Relaxed surfaces of Y3Pt2Ge3 (Cmcm)

Miller indices refer to the conventional cell with roughly a = 4.4 Å, b = 10.5 Å, c = 14.5 Å. A slab's termination, or an adsorbate's site, needn't be the most stable one. Unless it was free, the lattice is the bulk crystal's, which may come from another functional.

A (001) slab (6 Ge, 4 Pt and 6 Y atoms), relaxed in RPBE with the first 8 atoms held:
16
Lattice="4.3869 0 0 2.1935 5.2962 0 0 0 27.8157" pbc="T T F"
Ge 4.387 1.245 10.794
Ge 2.193 4.051 11.787
Pt 4.387 3.259 12.817
Y 2.193 0.98 12.884
Ge 4.387 1.691 14.931
Y 2.193 3.896 14.931
Y 2.193 0.98 16.978
Pt 4.387 3.259 17.045
Ge 2.193 3.565 7.603
Y 4.387 1.436 7.687
Pt 2.193 1.991 9.724
Y 4.387 4.309 9.654
Ge 2.193 4.119 18.049
Pt 2.193 2.014 19.602
Ge 4.387 0.842 20.002
Y 4.387 4.08 20.062

A (001) slab (6 Ge, 4 Pt and 6 Y atoms), relaxed in RPBE with the first 10 atoms held:
16
Lattice="4.3869 0 0 2.1935 5.2962 0 0 0 27.8157" pbc="T T F"
Y 4.387 1.436 6.437
Ge 2.193 3.565 6.353
Y 4.387 4.309 8.404
Pt 2.193 1.991 8.474
Ge 4.387 1.245 9.544
Ge 2.193 4.051 10.537
Y 2.193 0.98 11.634
Pt 4.387 3.259 11.567
Ge 4.387 1.691 13.681
Y 2.193 3.896 13.681
Pt 4.387 3.321 15.726
Y 2.193 1.004 15.754
Ge 2.193 4.111 16.802
Pt 2.193 2.006 18.372
Ge 4.387 0.829 18.775
Y 4.387 4.067 18.798

A (001) slab with H added as an adsorbate (12 Ge, 1 H, 8 Pt and 12 Y atoms), relaxed in RPBE with the first 20 atoms held:
33
Lattice="2.1935 5.2962 0 -6.5804 5.2962 0 0 0 27.8157" pbc="T T F"
Y 0 1.436 6.437
Ge -2.193 3.565 6.353
Y -2.193 6.732 6.437
Ge -4.387 8.861 6.353
Y -4.387 4.309 8.404
Y 0 4.309 8.404
Pt -2.193 1.991 8.474
Pt -4.387 7.287 8.474
Ge 0 1.245 9.544
Ge -2.193 6.541 9.544
Ge -2.193 4.051 10.537
Ge -4.387 9.347 10.537
Pt 0 3.259 11.567
Y -4.387 6.276 11.634
Y 0 6.276 11.634
Pt -2.193 8.555 11.567
Ge 0 1.691 13.681
Y -2.193 3.896 13.681
Ge -2.193 6.987 13.681
Y -4.387 9.192 13.681
Pt -0.018 3.299 15.703
Pt -2.182 8.597 15.73
Y 0.004 6.306 15.752
Y -4.391 6.464 16.155
Ge -4.395 9.649 16.577
Ge -2.192 4.026 16.856
Pt -2.244 1.89 18.368
Ge -0.095 0.654 18.721
Y -4.618 3.734 18.774
Y 0.173 3.774 18.774
Ge -2.1 5.81 18.887
Pt -4.379 6.786 19.052
H -4.402 8.312 19.902

A (001) slab with H added as an adsorbate (12 Ge, 1 H, 8 Pt and 12 Y atoms), relaxed in RPBE with the first 22 atoms held:
33
Lattice="2.1935 5.2962 0 -6.5804 5.2962 0 0 0 27.8157" pbc="T T F"
Y -4.387 4.08 6.504
Y 0 4.08 6.504
Ge 0 0.842 6.564
Ge -2.193 6.138 6.564
Pt -2.193 2.014 6.964
Pt -4.387 7.31 6.964
Ge -2.193 4.119 8.517
Ge -4.387 9.415 8.517
Pt 0 3.259 9.52
Pt -2.193 8.555 9.52
Y -4.387 6.276 9.588
Y 0 6.276 9.588
Ge 0 1.691 11.634
Y -2.193 3.896 11.634
Ge -2.193 6.987 11.634
Y -4.387 9.192 11.634
Pt 0 3.259 13.748
Y -4.387 6.276 13.681
Y 0 6.276 13.681
Pt -2.193 8.555 13.748
Ge -2.193 4.051 14.779
Ge -4.387 9.347 14.779
Ge -0.01 1.288 15.713
Ge -2.18 6.545 15.754
Y -4.428 4.334 16.844
Pt -4.391 7.303 16.816
Pt -2.187 2.004 16.859
Y 0.064 4.327 16.907
Y 0.101 1.432 18.796
Ge -2.206 3.685 18.835
Y -2.225 6.824 18.838
Ge -4.351 8.905 18.968
H -2.642 2.732 20.114

A (001) slab (12 Ge, 8 Pt and 12 Y atoms), relaxed in RPBE with the first 20 atoms held:
32
Lattice="2.1935 5.2962 0 -6.5804 5.2962 0 0 0 27.8157" pbc="T T F"
Y 0 1.436 6.437
Ge -2.193 3.565 6.353
Y -2.193 6.732 6.437
Ge -4.387 8.861 6.353
Y -4.387 4.309 8.404
Y 0 4.309 8.404
Pt -2.193 1.991 8.474
Pt -4.387 7.287 8.474
Ge 0 1.245 9.544
Ge -2.193 6.541 9.544
Ge -2.193 4.051 10.537
Ge -4.387 9.347 10.537
Pt 0 3.259 11.567
Y -4.387 6.276 11.634
Y 0 6.276 11.634
Pt -2.193 8.555 11.567
Ge 0 1.691 13.681
Y -2.193 3.896 13.681
Ge -2.193 6.987 13.681
Y -4.387 9.192 13.681
Pt -0.018 3.31 15.69
Pt -2.197 8.592 15.704
Y 0.004 6.301 15.778
Y -4.397 6.459 16.116
Ge -4.389 9.641 16.622
Ge -2.207 3.98 16.888
Pt -2.2 1.785 18.408
Y 0.153 3.647 18.746
Y -2.404 8.858 18.733
Pt -4.354 6.61 18.939
Ge -0.106 0.504 19.004
Ge -2.048 5.707 19.008

A (001) slab with CO added as an adsorbate (1 C, 12 Ge, 1 O, 8 Pt and 12 Y atoms), relaxed in RPBE with the first 22 atoms held:
34
Lattice="2.1935 5.2962 0 -6.5804 5.2962 0 0 0 27.8157" pbc="T T F"
Y -4.387 4.08 6.504
Y 0 4.08 6.504
Ge 0 0.842 6.564
Ge -2.193 6.138 6.564
Pt -2.193 2.014 6.964
Pt -4.387 7.31 6.964
Ge -2.193 4.119 8.517
Ge -4.387 9.415 8.517
Pt 0 3.259 9.52
Pt -2.193 8.555 9.52
Y -4.387 6.276 9.588
Y 0 6.276 9.588
Ge 0 1.691 11.634
Y -2.193 3.896 11.634
Ge -2.193 6.987 11.634
Y -4.387 9.192 11.634
Pt 0 3.259 13.748
Y -4.387 6.276 13.681
Y 0 6.276 13.681
Pt -2.193 8.555 13.748
Ge -2.193 4.051 14.779
Ge -4.387 9.347 14.779
Ge -0.022 1.268 15.761
Ge -2.164 6.553 15.774
Pt -4.377 7.429 16.721
Pt -2.183 2 16.937
Y -4.325 4.298 16.88
Y -0.086 4.346 16.943
Y 0.286 1.295 18.896
Ge -4.398 8.927 18.866
Y -2.448 6.64 18.966
Ge -2.27 3.457 19.07
C -4.36 4.87 19.106
O -4.383 5.613 20.167

A (001) slab with CO added as an adsorbate (1 C, 12 Ge, 1 O, 8 Pt and 12 Y atoms), relaxed in RPBE with the first 20 atoms held:
34
Lattice="2.1935 5.2962 0 -6.5804 5.2962 0 0 0 27.8157" pbc="T T F"
Y 0 1.436 6.437
Ge -2.193 3.565 6.353
Y -2.193 6.732 6.437
Ge -4.387 8.861 6.353
Y -4.387 4.309 8.404
Y 0 4.309 8.404
Pt -2.193 1.991 8.474
Pt -4.387 7.287 8.474
Ge 0 1.245 9.544
Ge -2.193 6.541 9.544
Ge -2.193 4.051 10.537
Ge -4.387 9.347 10.537
Pt 0 3.259 11.567
Y -4.387 6.276 11.634
Y 0 6.276 11.634
Pt -2.193 8.555 11.567
Ge 0 1.691 13.681
Y -2.193 3.896 13.681
Ge -2.193 6.987 13.681
Y -4.387 9.192 13.681
Pt -0.016 3.332 15.734
Y -4.407 6.263 15.684
Pt -2.194 8.553 15.772
Y 0.057 6.348 15.887
Ge -4.399 9.491 16.716
Ge -2.204 3.97 16.873
Ge -2.226 6.305 18.094
Pt -4.484 7.376 18.257
Ge -0.004 0.826 18.763
Y -4.463 4.141 18.796
Y 0.013 4.087 18.82
Pt -2.252 2.062 19.029
C -2.387 2.608 20.83
O -2.43 2.844 21.979

A (010) slab (12 Ge, 8 Pt and 12 Y atoms), relaxed in r2SCAN:
32
Lattice="4.3322 0 0 0 14.4147 0 0 0 23.7814" pbc="T T F"
Y 0 1.507 7.777
Y 0 5.701 7.777
Ge 2.166 7.674 7.864
Ge 2.166 13.948 7.864
Y 2.166 10.811 7.982
Ge 2.166 3.604 8.35
Pt 0 8.725 8.607
Pt 0 12.897 8.607
Pt 2.166 1.502 9.932
Pt 2.166 5.705 9.932
Ge 0 10.811 10.116
Y 0 3.604 10.575
Ge 0 0.52 10.729
Ge 0 6.688 10.729
Y 2.166 8.778 10.814
Y 2.166 12.844 10.814
Y 2.166 1.57 12.967
Y 2.166 5.637 12.967
Ge 0 7.727 13.053
Ge 0 13.895 13.053
Y 0 10.811 13.206
Ge 0 3.604 13.665
Pt 2.166 8.71 13.849
Pt 2.166 12.912 13.849
Pt 0 1.518 15.174
Pt 0 5.69 15.174
Ge 2.166 10.811 15.432
Y 2.166 3.604 15.799
Ge 2.166 0.467 15.918
Ge 2.166 6.741 15.918
Y 0 8.714 16.004
Y 0 12.908 16.004

A (041) slab (24 Ge, 16 Pt and 24 Y atoms), relaxed in r2SCAN:
64
Lattice="4.3322 0 0 2.1661 29.2995 0 0 0 26.7771" pbc="T T F"
Y 2.166 17.754 7.81
Ge 4.332 19.862 8.151
Ge 4.332 15.823 8.319
Y 4.332 12.785 8.977
Ge 4.332 9.698 9.332
Pt 2.166 15.002 9.303
Pt 4.332 22.101 9.425
Y 2.166 7.747 9.528
Ge 2.166 23.339 9.526
Y 4.332 25.189 9.649
Pt 2.166 10.844 9.909
Pt 4.332 18.042 10.02
Y 2.166 20.308 10.13
Y 2.166 3.625 10.221
Ge 4.332 5.783 10.434
Ge 4.332 1.726 10.729
Ge 2.166 17.247 10.919
Ge 2.166 13.129 11.084
Y 2.166 28.012 11.421
Y 4.332 15.21 11.462
Pt 2.166 0.891 11.744
Pt 4.332 8.101 11.674
Ge 2.166 24.797 11.828
Y 4.332 11.267 12.094
Y 4.332 22.72 12.235
Ge 2.166 9.214 12.296
Pt 4.332 4.008 12.364
Pt 4.332 26.006 12.366
Y 2.166 6.167 12.625
Y 4.332 18.664 12.907
Ge 2.166 20.778 13.241
Ge 2.166 3.166 13.294
Ge 2.166 16.614 13.484
Ge 4.332 28.301 13.536
Y 4.332 1.115 13.87
Y 2.166 13.612 14.152
Pt 4.332 15.771 14.413
Pt 2.166 23.073 14.411
Ge 2.166 10.565 14.481
Y 2.166 26.358 14.542
Y 4.332 8.512 14.683
Ge 4.332 24.281 14.949
Pt 2.166 18.889 15.033
Pt 4.332 11.678 15.103
Y 4.332 4.569 15.315
Y 4.332 21.067 15.356
Ge 2.166 6.651 15.693
Ge 2.166 2.532 15.858
Ge 4.332 18.054 16.048
Ge 4.332 13.997 16.343
Y 2.166 16.155 16.556
Y 4.332 28.771 16.647
Pt 4.332 1.737 16.757
Pt 2.166 8.935 16.868
Y 2.166 23.889 17.128
Y 2.166 12.032 17.249
Ge 4.332 25.739 17.251
Ge 4.332 10.081 17.445
Pt 2.166 26.977 17.353
Pt 2.166 4.778 17.474
Y 4.332 6.994 17.8
Ge 4.332 3.957 18.458
Ge 2.166 29.216 18.626
Y 2.166 2.025 18.967
